Relaxed structures: R-3 MgPdF6(01-12) on C2/c LuNbO4(010)

1 cell of MgPdF6(01-12) on 1 of LuNbO4(010), with [2-1-10] along [001]; the film is strained by +4.7% and −4.3% in the plane and +0.2% along its normal. The learned potential PET-MAD placed the film on the substrate, for up to three pairs of terminations. DFT then relaxed up to 6 Å on each side of the interface, with the rest of the substrate held and the rest of the film rigid, and the same atoms of each slab alone.

The interface (36 F, 8 Lu, 6 Mg, 8 Nb, 32 O and 6 Pd atoms), relaxed in r2SCAN+rVV10:
96
Lattice="5.0189 0 0 0.3461 5.1506 0 0 0 56" pbc="T T F"
O 2.729 1.109 6.548
O 5.15 4.057 6.551
Lu 1.424 2.579 7.547
Nb 3.762 0.005 7.579
O 4.988 1.246 8.423
O 2.89 3.906 8.417
O 2.425 1.306 9.22
O 0.434 3.845 9.223
Nb 1.255 0.002 9.999
Lu 3.938 2.576 10.234
O 5.065 0.864 11.113
O 2.81 4.286 11.111
O 2.639 1.707 11.956
O 5.235 3.443 11.956
Lu 3.764 0 12.866
Nb 1.428 2.575 13.063
O 0.281 1.284 13.899
O 2.575 3.867 13.899
O 2.79 1.284 14.581
O 5.084 3.867 14.581
Nb 3.937 2.575 15.417
Lu 1.255 0 15.615
O 0.13 1.707 16.525
O 2.726 3.443 16.525
O 2.553 0.868 17.311
O 0.303 4.283 17.311
Lu 1.428 2.575 18.221
Nb 3.764 0 18.418
O 4.911 1.291 19.255
O 2.963 3.86 19.255
O 2.402 1.291 19.936
O 0.454 3.86 19.936
Nb 1.255 0 20.772
Lu 3.937 2.575 20.97
O 5.062 0.868 21.88
O 2.812 4.283 21.88
O 2.651 1.716 22.671
O 5.238 3.442 22.738
Lu 3.76 0.011 23.558
Nb 1.446 2.55 23.826
O 0.316 1.178 24.51
O 2.705 3.83 24.669
O 2.699 1.326 25.291
O 0.277 3.7 25.455
Nb 3.924 2.562 26.179
Lu 1.696 5.132 26.29
O 4.789 1.248 27.022
O 3.126 3.715 27.434
F 2.103 1.199 28.018
F 0.617 4.717 29.145
F 4.679 2.152 29.268
Mg 3.775 3.784 29.494
Pd 1.211 1.17 29.731
F 2.146 2.768 30.192
F 2.746 0.221 30.294
F 0.413 1.043 31.45
F 4.517 3.582 31.473
F 2.259 4.331 32.657
F 2.864 1.806 32.77
Pd 3.816 3.409 33.244
Mg 1.135 0.83 33.276
F 4.776 5 33.735
F 0.361 2.497 33.844
F 3.075 3.23 35.012
F 1.843 0.591 35.074
F 4.554 1.318 36.244
F 0.482 3.978 36.346
Pd 1.104 0.414 36.833
Mg 3.786 2.988 36.832
F 2.065 2.007 37.315
F 3.015 4.654 37.423
F 0.365 0.237 38.591
F 4.498 2.748 38.653
F 2.19 3.475 39.823
F 2.791 0.984 39.925
Pd 3.759 2.571 40.412
Mg 1.422 5.146 40.412
F 4.72 4.165 40.894
F 0.305 1.661 41.002
F 3.019 2.395 42.171
F 2.133 4.906 42.232
F 4.498 0.482 43.403
F 0.426 3.142 43.504
Mg 3.732 2.144 44.03
Pd 1.387 4.728 43.982
F 1.993 1.172 44.494
F 2.929 3.799 44.616
F 0.6 4.555 45.719
F 4.416 1.898 45.877
F 2.164 2.748 47.12
F 2.701 0.181 47.268
Mg 1.292 4.4 47.497
Pd 3.697 1.781 47.703
F 4.704 3.37 48.134
F 0.201 0.793 48.324
F 2.983 1.712 49.419

The strained slab of R-3 MgPdF6(01-12) alone (36 F, 6 Mg and 6 Pd atoms), relaxed in r2SCAN+rVV10:
48
Lattice="5.0189 0 0 0.3461 5.1506 0 0 0 35.84" pbc="T T F"
F 1.885 1.258 7.128
F 4.681 2.209 8.235
F 0.521 4.785 8.425
Pd 1.183 1.22 8.85
Mg 3.93 3.762 9.043
F 2.183 2.822 9.254
F 2.712 0.254 9.439
F 0.473 1.113 10.678
F 4.619 3.597 10.826
F 2.304 4.346 11.936
F 2.897 1.825 12.063
Mg 1.147 0.851 12.507
Pd 3.844 3.42 12.563
F 4.798 5.011 13.037
F 0.383 2.508 13.145
F 3.097 3.241 14.313
F 1.865 0.602 14.375
F 4.576 1.329 15.545
F 0.504 3.988 15.647
Pd 1.126 0.424 16.134
Mg 3.808 2.999 16.134
F 2.087 2.018 16.616
F 3.037 4.665 16.724
F 0.387 0.248 17.892
F 4.519 2.759 17.954
F 2.212 3.486 19.125
F 2.813 0.995 19.226
Mg 1.097 0.006 19.713
Pd 3.781 2.582 19.713
F 4.742 4.176 20.195
F 0.327 1.672 20.304
F 3.041 2.405 21.472
F 2.155 4.917 21.533
F 4.52 0.493 22.704
F 0.448 3.153 22.805
Mg 3.754 2.155 23.331
Pd 1.409 4.739 23.284
F 2.014 1.183 23.795
F 2.951 3.81 23.917
F 0.622 4.566 25.02
F 4.438 1.909 25.178
F 2.186 2.759 26.421
F 2.723 0.191 26.57
Mg 1.314 4.411 26.798
Pd 3.719 1.792 27.004
F 4.726 3.381 27.436
F 0.223 0.803 27.625
F 3.005 1.723 28.721
